Relaxed structures from a DFT study of NEt3 adsorbed on amorphous SiO2 with 2.1 OSiMe3 and 2.1 OH per nm²

They can include metastable forms and reference structures, such as a clean host or a free molecule. Learned potentials proposed many of the starting structures, and made any amorphous part.

A slab (C15H51NO60Si32), relaxed in r2SCAN+rVV10 with the first 34 atoms held:
159
Lattice="12.0481 0 0 -0.1842 12.0409 0 0 0 35" pbc="T T F"
H 6.495 8.504 5
H 1.397 2.37 5.221
H 5.891 4.253 5.189
H 11.44 11.547 5.236
O 0.269 11.591 5.618
O 0.771 2.226 5.933
O 8.161 3.645 6.092
H 10.633 4.226 6.212
Si 6.606 3.958 6.436
Si 6.571 8.685 6.449
Si 0.771 0.764 6.654
O 7.192 10.182 6.744
H 2.94 4.14 6.884
Si 9.444 3.98 7.027
O 5.941 2.668 7.147
O 7.549 7.546 7.092
O 5.076 8.57 7.086
O 2.237 0.405 7.21
O 6.488 5.182 7.481
O 9.145 0.083 7.704
O 11.695 0.874 7.784
O 9.067 5.368 7.81
O 3.884 10.753 7.875
O 9.703 2.679 7.951
Si 7.654 6.183 7.968
Si 7.948 10.878 8
Si 3.326 0.06 8.346
Si 10.2 1.178 8.301
Si 4.285 9.267 8.312
O 8.806 9.659 8.647
O 2.967 8.441 8.835
O 6.863 11.426 9.101
O 5.329 9.28 9.562
O 2.308 11.819 9.685
Si 3.015 4.297 8.331
O 3.015 5.893 8.459
O 4.473 1.163 8.661
Si 5.366 2.514 8.667
O 4.385 3.745 8.99
O 1.806 3.601 9.159
O 7.319 6.44 9.528
Si 2.849 7.019 9.575
O 6.536 2.612 9.803
O 10.343 1.096 9.907
Si 9.206 9.475 10.209
O 1.408 6.781 10.283
O 10.683 10.031 10.467
O 11.74 3.262 10.568
O 4.14 7.024 10.573
Si 1.308 3.32 10.68
O 9.015 7.965 10.717
Si 7.105 11.477 10.701
O 9.045 3.164 10.791
Si 10.461 2.353 10.937
Si 4.968 8.394 10.909
Si 7.609 2.429 11.008
Si 7.671 7.082 10.962
Si 2.015 0.297 11.138
O 7.941 0.849 11.076
O 8.18 10.353 11.103
O 1.981 1.929 11.219
O 0.329 11.829 11.374
O 6.414 7.986 11.501
O 1.708 4.579 11.651
O 5.853 11.266 11.702
Si 1.173 6.123 11.757
O 3.964 9.246 11.844
Si 11.41 10.617 11.786
O 7.974 6.011 12.116
O 0.227 9.362 12.32
O 2.776 11.634 12.258
O 10.729 1.827 12.433
O 11.718 6.133 12.368
O 7.107 2.765 12.515
O 1.949 7.202 12.712
O 10.318 11.248 12.832
Si 3.363 10.277 12.936
Si 1.142 8.489 13.337
Si 5.956 11.217 13.347
H 7.979 10.262 13.362
Si 10.305 0.702 13.508
Si 8.311 6.259 13.702
Si 7.352 1.839 13.847
H 4.311 3.124 13.806
O 9.724 7.066 13.797
O 7.142 10.22 13.841
O 6.231 0.682 13.888
O 8.764 1.045 13.897
H 5.085 4.71 13.922
Si 11.25 6.562 13.893
O 2.259 9.527 13.861
O 4.568 10.657 13.93
H 7.015 8.052 14.173
O 7.139 7.124 14.416
O 0.111 7.843 14.398
C 4.583 3.927 14.497
O 8.574 4.878 14.452
H 7.925 4.214 14.733
O 11.214 0.766 14.823
H 3.656 4.354 14.886
O 11.502 5.351 14.897
O 7.108 2.772 15.14
H 3.014 7.02 15.146
H 10.594 9.684 15.227
H 4.717 6.858 15.543
H 9.136 10.504 15.808
H 1.355 11.005 15.76
H 0.657 2.83 15.941
Si 5.668 3.293 15.87
H 3.901 9.233 15.91
C 3.735 7.075 15.965
C 10.194 10.319 16.02
H 4.607 1.062 16.054
Si 11.139 11.911 16.23
H 1.894 4.052 16.251
Si 11.684 5.002 16.511
H 6.639 5.474 16.522
H 6.119 8.08 16.453
C 0.897 11.606 16.549
H 1.633 0.506 16.618
H 9.641 3.603 16.649
C 0.93 3.666 16.59
C 3.684 8.436 16.638
H 3.495 6.291 16.687
C 4.895 1.852 16.751
H 10.239 9.744 16.949
C 6.204 4.621 17.049
H 1.144 6.908 17.003
H 2.667 8.618 16.993
H 6.126 9.759 16.973
C 10.052 4.447 17.204
H 9.324 5.26 17.152
H 3.994 2.176 17.281
H 11.51 7.339 17.311
C 5.968 8.719 17.323
H 9.511 1.098 17.377
C 0.2 6.537 17.404
H 5.577 1.422 17.488
H 1.037 11.071 17.493
C 10.552 0.854 17.606
H 1.062 3.286 17.606
H 5.362 4.995 17.635
H 6.955 4.234 17.742
H 11.081 1.789 17.788
N 4.591 8.537 17.784
H 8.01 8.468 17.949
H 3.959 10.54 18.072
H 10.157 4.153 18.252
C 7.007 8.35 18.367
H 10.561 0.275 18.534
H 0.341 6.335 18.469
H 6.88 7.31 18.672
C 4.18 9.63 18.663
H 2.11 9.006 18.946
H 6.946 8.975 19.259
H 5.024 9.879 19.309
C 2.99 9.268 19.537
H 3.233 8.414 20.17
H 2.719 10.111 20.176

A slab (C15H51NO60Si32), relaxed in r2SCAN+rVV10 with the first 34 atoms held:
159
Lattice="12.0481 0 0 -0.1842 12.0409 0 0 0 35" pbc="T T F"
H 6.495 8.504 5
H 1.397 2.37 5.221
H 5.891 4.253 5.189
H 11.44 11.547 5.236
O 0.269 11.591 5.618
O 0.771 2.226 5.933
O 8.161 3.645 6.092
H 10.633 4.226 6.212
Si 6.606 3.958 6.436
Si 6.571 8.685 6.449
Si 0.771 0.764 6.654
O 7.192 10.182 6.744
H 2.94 4.14 6.884
Si 9.444 3.98 7.027
O 5.941 2.668 7.147
O 7.549 7.546 7.092
O 5.076 8.57 7.086
O 2.237 0.405 7.21
O 6.488 5.182 7.481
O 9.145 0.083 7.704
O 11.695 0.874 7.784
O 9.067 5.368 7.81
O 3.884 10.753 7.875
O 9.703 2.679 7.951
Si 7.654 6.183 7.968
Si 7.948 10.878 8
Si 3.326 0.06 8.346
Si 10.2 1.178 8.301
Si 4.285 9.267 8.312
O 8.806 9.659 8.647
O 2.967 8.441 8.835
O 6.863 11.426 9.101
O 5.329 9.28 9.562
O 2.308 11.819 9.685
Si 3.015 4.296 8.331
O 3.016 5.893 8.455
O 4.472 1.163 8.661
Si 5.365 2.514 8.667
O 4.385 3.745 8.99
O 1.806 3.6 9.16
O 7.323 6.436 9.53
Si 2.851 7.018 9.572
O 6.536 2.611 9.802
O 10.343 1.096 9.907
Si 9.205 9.475 10.209
O 1.41 6.779 10.278
O 10.683 10.031 10.469
O 11.739 3.262 10.568
O 4.142 7.021 10.57
Si 1.307 3.319 10.679
O 9.016 7.965 10.718
Si 7.105 11.477 10.701
O 9.044 3.165 10.792
Si 10.46 2.354 10.938
Si 4.969 8.391 10.907
Si 7.608 2.429 11.008
Si 7.672 7.081 10.965
Si 2.016 0.295 11.139
O 7.942 0.849 11.077
O 8.18 10.352 11.103
O 1.977 1.927 11.219
O 0.333 11.82 11.384
O 6.414 7.987 11.5
O 1.706 4.579 11.651
O 5.854 11.268 11.702
Si 1.173 6.123 11.752
O 3.963 9.244 11.838
Si 11.405 10.614 11.792
O 7.973 6.019 12.129
O 0.208 9.355 12.336
O 2.783 11.635 12.257
O 10.725 1.83 12.435
O 11.716 6.142 12.356
O 7.102 2.767 12.513
O 1.951 7.201 12.707
O 10.308 11.253 12.83
Si 3.365 10.274 12.931
Si 1.141 8.482 13.339
Si 5.956 11.22 13.348
H 7.987 10.281 13.358
Si 10.296 0.706 13.509
Si 8.307 6.287 13.714
Si 7.342 1.844 13.848
H 4.326 3.333 13.759
O 9.732 7.074 13.801
O 7.15 10.231 13.839
O 6.223 0.686 13.89
O 8.756 1.054 13.9
H 5.211 4.854 13.937
Si 11.253 6.555 13.887
O 2.258 9.526 13.851
O 4.572 10.648 13.928
H 7.039 8.105 14.163
O 7.148 7.178 14.414
O 0.124 7.824 14.407
C 4.646 4.091 14.479
O 8.552 4.915 14.487
H 7.909 4.23 14.725
O 11.201 0.765 14.828
H 3.749 4.576 14.871
O 11.5 5.324 14.866
O 7.094 2.784 15.135
H 3.115 7.118 15.22
H 10.58 9.677 15.156
H 4.826 7.167 15.618
H 1.36 10.975 15.673
H 0.651 2.731 15.793
Si 5.662 3.348 15.85
H 9.139 10.488 15.788
H 4.505 1.159 15.929
H 1.912 3.941 16.05
C 3.824 7.266 16.039
H 3.664 9.424 15.963
C 10.2 10.291 15.974
Si 11.155 11.873 16.209
C 0.965 3.556 16.437
H 6.056 8.66 16.426
Si 11.727 4.9 16.454
C 0.916 11.556 16.484
H 1.657 0.451 16.57
H 9.697 3.489 16.587
H 6.665 5.481 16.606
C 4.8 1.916 16.659
C 3.598 8.613 16.704
H 3.683 6.461 16.764
H 10.261 9.688 16.885
H 5.78 10.327 16.92
H 1.223 6.764 16.982
C 6.221 4.608 17.091
H 9.376 5.13 17.134
H 2.579 8.64 17.096
H 3.897 2.261 17.17
C 10.109 4.321 17.16
C 5.825 9.284 17.292
H 9.565 1.038 17.444
H 5.439 1.435 17.404
H 1.151 3.159 17.439
C 0.285 6.389 17.396
H 11.606 7.204 17.362
H 1.069 10.993 17.409
C 10.609 0.777 17.634
H 5.382 4.96 17.695
H 11.154 1.7 17.833
H 6.965 4.178 17.766
N 4.522 8.869 17.811
H 7.896 9.445 17.852
H 3.603 10.754 18.12
H 10.227 4 18.198
C 6.951 9.134 18.301
H 0.458 6.14 18.447
H 10.639 0.167 18.541
H 7.041 8.093 18.616
C 3.972 9.888 18.704
H 2.021 8.975 19.043
H 6.796 9.744 19.193
H 4.785 10.263 19.328
C 2.873 9.355 19.608
H 3.255 8.539 20.224
H 2.506 10.145 20.267

A slab (C15H51NO60Si32), relaxed in r2SCAN+rVV10 with the first 34 atoms held:
159
Lattice="12.0481 0 0 -0.1842 12.0409 0 0 0 35" pbc="T T F"
H 6.495 8.504 5
H 1.397 2.37 5.221
H 5.891 4.253 5.189
H 11.44 11.547 5.236
O 0.269 11.591 5.618
O 0.771 2.226 5.933
O 8.161 3.645 6.092
H 10.633 4.226 6.212
Si 6.606 3.958 6.436
Si 6.571 8.685 6.449
Si 0.771 0.764 6.654
O 7.192 10.182 6.744
H 2.94 4.14 6.884
Si 9.444 3.98 7.027
O 5.941 2.668 7.147
O 7.549 7.546 7.092
O 5.076 8.57 7.086
O 2.237 0.405 7.21
O 6.488 5.182 7.481
O 9.145 0.083 7.704
O 11.695 0.874 7.784
O 9.067 5.368 7.81
O 3.884 10.753 7.875
O 9.703 2.679 7.951
Si 7.654 6.183 7.968
Si 7.948 10.878 8
Si 3.326 0.06 8.346
Si 10.2 1.178 8.301
Si 4.285 9.267 8.312
O 8.806 9.659 8.647
O 2.967 8.441 8.835
O 6.863 11.426 9.101
O 5.329 9.28 9.562
O 2.308 11.819 9.685
Si 3.014 4.296 8.332
O 3.011 5.892 8.458
O 4.472 1.163 8.66
Si 5.364 2.514 8.666
O 4.386 3.746 8.989
O 1.807 3.596 9.162
O 7.317 6.44 9.527
Si 2.85 7.019 9.573
O 6.537 2.61 9.798
O 10.34 1.096 9.907
Si 9.203 9.475 10.211
O 1.409 6.784 10.283
O 10.68 10.024 10.481
O 11.74 3.258 10.569
O 4.141 7.021 10.571
Si 1.308 3.317 10.682
O 9.011 7.965 10.719
Si 7.101 11.481 10.699
O 9.043 3.166 10.788
Si 10.457 2.354 10.937
Si 4.968 8.392 10.909
Si 7.607 2.432 11.005
Si 7.669 7.079 10.963
Si 2.011 0.292 11.14
O 7.941 0.851 11.08
O 8.174 10.354 11.102
O 1.98 1.926 11.224
O 0.321 11.831 11.373
O 6.412 7.983 11.504
O 1.703 4.58 11.652
O 5.841 11.276 11.69
Si 1.169 6.125 11.755
O 3.961 9.241 11.845
Si 11.401 10.623 11.798
O 7.976 6.002 12.109
O 2.761 11.618 12.263
O 10.717 1.834 12.437
O 11.709 6.144 12.352
O 0.224 9.379 12.351
O 7.093 2.775 12.505
O 1.942 7.201 12.716
O 10.3 11.262 12.83
Si 3.36 10.265 12.944
H 7.967 10.265 13.291
Si 5.95 11.229 13.335
Si 1.14 8.485 13.352
Si 10.28 0.714 13.511
H 4.247 3.2 13.68
Si 8.309 6.235 13.699
Si 7.325 1.857 13.844
H 5.13 4.731 13.756
O 9.716 7.051 13.803
O 7.154 10.249 13.813
O 6.21 0.694 13.878
O 8.744 1.075 13.907
Si 11.245 6.553 13.883
O 2.27 9.509 13.883
O 4.572 10.654 13.926
H 6.986 8.003 14.197
C 4.567 4.004 14.348
O 8.582 4.847 14.435
O 7.125 7.074 14.419
O 0.104 7.83 14.402
H 7.921 4.206 14.743
H 3.667 4.509 14.708
O 11.185 0.769 14.831
O 11.508 5.325 14.864
O 7.048 2.798 15.127
H 10.61 9.685 15.184
H 9.121 10.469 15.729
H 0.523 2.706 15.826
Si 5.584 3.367 15.772
H 1.312 11.032 15.836
H 4.511 1.143 15.978
C 10.174 10.299 15.974
H 1.861 3.831 16.067
H 7.029 9.329 16.234
Si 11.076 11.906 16.235
H 6.504 5.576 16.399
H 4.613 10.333 16.443
C 0.891 3.515 16.461
Si 11.738 4.936 16.46
C 0.828 11.635 16.609
H 1.551 0.542 16.68
C 4.746 1.966 16.656
H 9.646 3.631 16.678
H 5.883 8.102 16.744
C 6.063 4.731 16.933
H 1.351 6.728 16.904
H 10.197 9.706 16.893
H 3.811 2.31 17.106
H 8.255 7.415 17.11
C 6.62 8.813 17.12
C 10.104 4.465 17.212
H 9.405 5.303 17.172
H 3.895 8.028 17.223
H 6.63 11.608 17.186
H 9.383 1.058 17.307
C 0.403 6.413 17.346
H 11.77 7.268 17.303
H 2.619 9.222 17.404
H 5.377 1.575 17.457
H 1.052 3.119 17.467
H 5.183 5.103 17.467
C 4.595 10.071 17.516
C 10.413 0.821 17.588
H 0.949 11.111 17.561
H 6.783 4.385 17.679
H 10.924 1.758 17.812
C 7.718 8.038 17.828
C 3.612 8.937 17.757
N 5.946 9.772 17.998
H 4.24 10.959 18.044
H 7.795 10.704 18.142
C 6.742 10.993 18.103
H 10.225 4.178 18.26
H 8.444 8.701 18.303
H 0.583 6.183 18.399
H 10.378 0.229 18.507
H 7.296 7.396 18.603
H 3.552 8.7 18.821
C 6.423 11.818 19.337
H 5.566 0.102 19.36
H 7.234 0.672 19.366
H 6.611 11.234 20.239

A slab (C15H51NO60Si32), relaxed in r2SCAN+rVV10 with the first 34 atoms held:
159
Lattice="12.0481 0 0 -0.1842 12.0409 0 0 0 35" pbc="T T F"
H 6.495 8.504 5
H 1.397 2.37 5.221
H 5.891 4.253 5.189
H 11.44 11.547 5.236
O 0.269 11.591 5.618
O 0.771 2.226 5.933
O 8.161 3.645 6.092
H 10.633 4.226 6.212
Si 6.606 3.958 6.436
Si 6.571 8.685 6.449
Si 0.771 0.764 6.654
O 7.192 10.182 6.744
H 2.94 4.14 6.884
Si 9.444 3.98 7.027
O 5.941 2.668 7.147
O 7.549 7.546 7.092
O 5.076 8.57 7.086
O 2.237 0.405 7.21
O 6.488 5.182 7.481
O 9.145 0.083 7.704
O 11.695 0.874 7.784
O 9.067 5.368 7.81
O 3.884 10.753 7.875
O 9.703 2.679 7.951
Si 7.654 6.183 7.968
Si 7.948 10.878 8
Si 3.326 0.06 8.346
Si 10.2 1.178 8.301
Si 4.285 9.267 8.312
O 8.806 9.659 8.647
O 2.967 8.441 8.835
O 6.863 11.426 9.101
O 5.329 9.28 9.562
O 2.308 11.819 9.685
Si 3.015 4.296 8.331
O 3.013 5.893 8.457
O 4.471 1.163 8.66
Si 5.365 2.514 8.666
O 4.386 3.747 8.989
O 1.808 3.597 9.16
O 7.317 6.441 9.526
Si 2.85 7.019 9.574
O 6.536 2.608 9.799
O 10.341 1.097 9.907
Si 9.205 9.477 10.211
O 1.41 6.781 10.283
O 10.679 10.035 10.485
O 11.741 3.26 10.564
O 4.142 7.021 10.571
Si 1.309 3.316 10.68
O 9.016 7.966 10.715
Si 7.103 11.479 10.701
O 9.041 3.167 10.783
Si 10.457 2.358 10.933
Si 4.971 8.391 10.908
Si 7.608 2.429 11.005
Si 7.673 7.081 10.959
Si 2.015 0.293 11.141
O 7.942 0.849 11.08
O 8.175 10.352 11.104
O 1.982 1.926 11.222
O 0.327 11.831 11.382
O 6.416 7.983 11.501
O 1.705 4.578 11.651
O 5.848 11.271 11.699
Si 1.172 6.122 11.756
O 3.967 9.241 11.845
Si 11.402 10.627 11.804
O 7.982 6.001 12.103
O 0.218 9.375 12.35
O 2.773 11.623 12.261
O 10.716 1.841 12.433
O 11.714 6.136 12.36
O 7.098 2.77 12.506
O 1.946 7.201 12.713
O 10.308 11.27 12.845
Si 3.367 10.268 12.942
Si 1.141 8.484 13.347
H 7.981 10.268 13.327
Si 5.957 11.222 13.344
Si 10.292 0.728 13.518
H 4.301 3.284 13.596
H 5.183 4.81 13.728
Si 8.31 6.246 13.691
Si 7.331 1.857 13.849
O 9.719 7.061 13.797
O 7.156 10.238 13.829
O 6.224 0.687 13.886
O 8.756 1.085 13.922
Si 11.245 6.555 13.887
O 2.269 9.514 13.869
O 4.575 10.65 13.932
H 7.013 8.032 14.198
C 4.603 4.073 14.289
O 8.575 4.86 14.435
O 7.126 7.094 14.398
O 0.111 7.828 14.403
H 3.692 4.572 14.634
H 7.915 4.215 14.735
O 11.211 0.806 14.826
O 11.49 5.333 14.881
O 7.037 2.804 15.124
H 10.7 9.693 15.213
H 1.426 11.101 15.615
Si 5.569 3.402 15.732
H 9.228 10.5 15.764
H 4.481 1.181 15.907
H 0.777 2.88 15.939
C 10.283 10.327 15.998
H 4.053 8.045 16.064
H 1.925 4.186 16.249
Si 11.211 11.929 16.21
H 6.575 5.553 16.411
H 6.958 9.347 16.401
C 0.985 11.651 16.448
H 1.702 0.56 16.544
Si 11.656 4.981 16.494
C 4.655 2.024 16.579
H 9.71 3.451 16.56
C 0.988 3.734 16.586
H 6.074 7.847 16.601
H 2.645 8.946 16.6
H 4.697 10.381 16.624
H 3.682 2.387 16.921
C 6.051 4.742 16.92
C 3.608 8.549 16.925
H 10.316 9.753 16.929
H 0.986 6.974 17.043
H 8.42 7.456 17.033
C 10.051 4.309 17.143
H 9.271 5.071 17.093
C 6.62 8.611 17.155
H 11.32 7.296 17.303
H 5.166 5.173 17.395
C 0.055 6.54 17.411
H 1.17 11.074 17.359
H 6.359 11.827 17.425
H 9.642 1.106 17.466
H 5.199 1.66 17.453
C 4.479 9.682 17.451
C 10.686 0.836 17.642
H 1.143 3.367 17.604
H 6.701 4.355 17.708
H 3.438 7.809 17.71
H 7.916 11.042 17.689
H 11.243 1.754 17.831
C 7.828 7.958 17.802
N 5.694 9.209 18.111
H 10.153 3.996 18.186
H 3.909 10.245 18.196
C 7.007 11.386 18.186
H 8.478 8.682 18.297
H 0.174 6.338 18.479
H 7.517 7.217 18.541
H 10.721 0.228 18.55
H 7.478 0.136 18.883
C 6.309 10.248 18.936
H 7.026 9.771 19.61
H 5.518 10.657 19.57

A slab (C9H36O60Si32), relaxed in r2SCAN+rVV10 with the first 34 atoms held:
137
Lattice="12.0481 0 0 -0.1842 12.0409 0 0 0 31" pbc="T T F"
H 6.495 8.504 5
H 1.397 2.37 5.221
H 5.891 4.253 5.189
H 11.44 11.547 5.236
O 0.269 11.591 5.618
O 0.771 2.226 5.933
O 8.161 3.645 6.092
H 10.633 4.226 6.212
Si 6.606 3.958 6.436
Si 6.571 8.685 6.449
Si 0.771 0.764 6.654
O 7.192 10.182 6.744
H 2.94 4.14 6.884
Si 9.444 3.98 7.027
O 5.941 2.668 7.147
O 7.549 7.546 7.092
O 5.076 8.57 7.086
O 2.237 0.405 7.21
O 6.488 5.182 7.481
O 9.145 0.083 7.704
O 11.695 0.874 7.784
O 9.067 5.368 7.81
O 3.884 10.753 7.875
O 9.703 2.679 7.951
Si 7.654 6.183 7.968
Si 7.948 10.878 8
Si 3.326 0.06 8.346
Si 10.2 1.178 8.301
Si 4.285 9.267 8.312
O 8.806 9.659 8.647
O 2.967 8.441 8.835
O 6.863 11.426 9.101
O 5.329 9.28 9.562
O 2.308 11.819 9.685
Si 3.015 4.297 8.332
O 3.022 5.893 8.455
O 4.473 1.162 8.66
Si 5.365 2.513 8.666
O 4.384 3.743 8.991
O 1.806 3.604 9.163
O 7.319 6.439 9.528
Si 2.855 7.018 9.571
O 6.538 2.611 9.798
O 10.338 1.093 9.907
Si 9.203 9.472 10.21
O 1.413 6.782 10.276
O 10.683 10.022 10.47
O 11.739 3.255 10.566
O 4.143 7.024 10.573
Si 1.306 3.318 10.681
O 9.011 7.963 10.721
Si 7.102 11.477 10.701
O 9.044 3.164 10.79
Si 10.458 2.35 10.937
Si 4.968 8.395 10.91
Si 7.607 2.43 11.005
Si 7.668 7.078 10.966
Si 2.011 0.295 11.138
O 7.938 0.849 11.079
O 8.177 10.352 11.103
O 1.983 1.928 11.221
O 0.319 11.837 11.365
O 6.412 7.986 11.505
O 1.695 4.58 11.654
Si 1.166 6.128 11.747
O 5.847 11.267 11.698
O 3.963 9.245 11.847
Si 11.408 10.62 11.784
O 7.966 6.004 12.118
O 11.7 6.162 12.328
O 0.242 9.379 12.324
O 2.759 11.621 12.264
O 10.72 1.827 12.435
O 7.096 2.772 12.506
O 1.941 7.196 12.715
O 10.307 11.249 12.823
Si 3.359 10.269 12.946
Si 1.142 8.487 13.34
H 7.962 10.251 13.328
Si 5.948 11.223 13.344
Si 10.285 0.7 13.503
H 4.275 3.343 13.725
Si 8.307 6.238 13.707
Si 7.333 1.847 13.839
O 9.713 7.056 13.797
O 7.141 10.237 13.837
O 6.213 0.691 13.879
O 8.748 1.057 13.895
H 5.217 4.834 13.859
Si 11.243 6.565 13.862
O 2.268 9.509 13.878
O 4.565 10.658 13.934
H 6.984 8.001 14.214
C 4.632 4.103 14.425
O 8.594 4.851 14.442
O 7.13 7.074 14.441
O 0.093 7.846 14.385
H 7.94 4.197 14.733
O 11.187 0.752 14.824
H 3.757 4.629 14.816
O 11.529 5.332 14.83
O 7.076 2.786 15.128
H 10.537 9.676 15.223
H 0.472 2.65 15.739
Si 5.635 3.365 15.808
H 9.073 10.513 15.758
H 1.281 10.966 15.769
H 4.452 1.193 15.892
H 1.868 3.718 15.864
C 10.121 10.315 16.004
Si 11.081 11.895 16.232
C 0.919 3.449 16.334
Si 11.836 4.923 16.406
H 6.624 5.51 16.536
H 1.578 0.459 16.637
C 4.757 1.945 16.621
C 0.831 11.567 16.563
H 9.697 3.726 16.733
H 1.567 6.617 16.756
H 10.129 9.739 16.934
C 6.165 4.652 17.033
H 3.858 2.302 17.131
C 10.219 4.539 17.24
H 9.563 5.412 17.216
H 9.459 1.123 17.339
H 1.139 3.056 17.33
C 0.63 6.353 17.253
H -0.001 7.245 17.256
H 5.391 1.458 17.365
H 0.962 11.021 17.501
C 10.489 0.856 17.593
H 5.301 5.02 17.593
H 6.882 4.245 17.75
H 11.036 1.78 17.782
H 10.367 4.255 18.285
H 0.861 6.103 18.292
H 10.464 0.283 18.523
